Relaxed point defects in Y2NiCu3 (P21/m)

Each is one defect in a periodic cell, named by the atoms that it adds and removes. Nearby atoms may have rearranged, and its site needn't be the most stable one. Unless it was free, the lattice is the bulk crystal's, which may come from another functional.

One Y vacancy (Cu24Ni8Y15), relaxed in PBEsol:
47
Lattice="-6.5178 0 7.1197 6.926 0 7.5751 6.7219 8.1782 0.2277" pbc="T T T"
Cu 1.252 1.022 0.577
Y 3.373 3.104 1.605
Y 6.765 7.153 2.439
Ni 1.932 1.022 2.865
Ni 2.094 5.011 3.106
Cu 4.733 5.087 3.248
Cu 2.234 7.108 4.338
Cu 2.491 2.82 4.398
Ni 4.916 7.163 4.549
Ni 4.92 3.053 4.579
Cu 9.213 7.402 4.626
Y 0.264 1.022 5.13
Y 0.216 5.018 5.146
Y 6.938 5.205 5.374
Y -3.199 1.022 5.653
Y 3.558 5.091 5.913
Cu 3.764 1.022 6.007
Cu -1.08 3.019 6.673
Cu 1.668 2.889 6.783
Cu 1.447 7.087 6.75
Cu 5.557 3.088 6.872
Cu 5.641 7.203 6.901
Cu 8.169 3.135 6.978
Cu 8.39 7.333 7.011
Cu -1.07 5.1 7.948
Cu -1.229 1.022 8.019
Cu 5.576 1.022 8.117
Cu 1.57 5 8.066
Cu 5.651 5.123 8.176
Cu 8.292 5.223 8.293
Y 3.603 3.041 8.992
Y 3.577 7.118 8.952
Y 10.325 7.182 9.22
Y 0.247 2.976 9.592
Y 6.97 3.069 9.786
Y 6.968 7.246 9.82
Cu -2.146 1.022 10.536
Ni 2.277 1.022 10.52
Ni 2.298 5.211 10.453
Cu 4.933 1.022 10.573
Cu 4.937 5.136 10.595
Cu 2.438 3.114 11.686
Ni 5.12 3.059 11.896
Ni 5.124 7.169 11.927
Y 0.253 1.022 12.502
Y 3.763 5.132 13.26
Cu 5.761 7.134 14.22

One Ni vacancy (Cu24Ni7Y16), relaxed in PBEsol:
47
Lattice="-6.5178 0 7.1197 6.926 0 7.5751 6.7219 8.1782 0.2277" pbc="T T T"
Cu 1.3 1.022 0.692
Y 3.375 3.009 1.633
Y 6.719 7.078 2.431
Ni 2.034 5.058 3.018
Cu 4.645 5.074 3.234
Cu 2.296 3.01 4.319
Cu 2.246 7.121 4.332
Ni 4.874 7.136 4.512
Cu 9.018 7.212 4.546
Ni 4.896 3.045 4.564
Y 0.18 1.022 5.089
Y 0.175 5.08 5.111
Y 6.897 5.143 5.338
Y -3.186 1.022 5.675
Y 3.532 5.075 5.921
Y 3.577 1.022 5.991
Cu -1.157 3.046 6.617
Cu 1.47 3.026 6.739
Cu 1.495 7.137 6.768
Cu 5.565 7.177 6.845
Cu 5.62 3.084 6.895
Cu 8.217 3.086 6.995
Cu 8.191 7.197 6.967
Cu -1.057 1.022 7.935
Cu -1.106 5.068 7.933
Cu 1.541 5.08 8.036
Cu 1.554 1.022 8.083
Cu 5.67 1.022 8.191
Cu 5.616 5.155 8.16
Cu 8.263 5.143 8.263
Y 3.597 3.07 9.008
Y 3.579 7.214 8.981
Y 10.318 7.152 9.235
Y 0.228 3.063 9.589
Y 6.924 3.145 9.778
Y 6.95 7.16 9.816
Cu -1.78 1.022 10.382
Ni 2.262 1.022 10.415
Ni 2.238 5.165 10.366
Cu 4.921 1.022 10.585
Cu 4.849 5.149 10.582
Cu 2.45 3.102 11.68
Ni 5.078 3.086 11.859
Ni 5.101 7.178 11.912
Y 0.391 1.022 12.485
Y 3.736 5.148 13.268
Cu 5.824 7.139 14.242

One Cu vacancy (Cu23Ni8Y16), relaxed in PBEsol:
47
Lattice="-6.5178 0 7.1197 6.926 0 7.5751 6.7219 8.1782 0.2277" pbc="T T T"
Cu 1.307 1.022 0.679
Y 3.33 3.064 1.662
Y 6.68 7.206 2.47
Ni 1.958 1.022 3.026
Ni 1.973 5.094 3.05
Cu 4.607 5.084 3.282
Cu 2.249 7.148 4.345
Cu 2.232 3.051 4.35
Ni 4.876 3.038 4.62
Ni 4.853 7.142 4.556
Cu 8.954 7.171 4.578
Y 0.143 1.022 5.138
Y 0.136 5.131 5.141
Y 6.858 5.09 5.368
Y -3.212 1.022 5.737
Y 3.506 1.022 5.974
Y 3.508 5.082 5.966
Cu -1.166 3.084 6.674
Cu 1.438 3.074 6.772
Cu 1.47 7.151 6.759
Cu 5.556 7.138 6.902
Cu 5.606 2.989 6.965
Cu 8.192 3.07 6.986
Cu 8.16 7.147 7
Cu 12.328 7.232 7.193
Cu -1.12 1.022 7.96
Cu -1.117 5.138 7.982
Cu 1.492 1.022 8.057
Cu 1.474 5.121 8.073
Cu 5.605 5.083 8.21
Cu 8.196 5.1 8.301
Y 3.52 3.104 9.024
Y 3.534 7.157 9.009
Y 10.242 7.117 9.251
Y 0.176 3.061 9.601
Y 6.885 3.015 9.817
Y 6.898 7.16 9.828
Cu -1.927 1.022 10.397
Ni 2.194 1.022 10.377
Ni 2.177 5.128 10.397
Cu 4.811 5.138 10.629
Cu 4.723 1.022 10.679
Cu 2.454 3.074 11.692
Ni 5.057 3.08 11.903
Ni 5.08 7.184 11.967
Y 0.376 1.022 12.466
Y 3.712 5.14 13.314
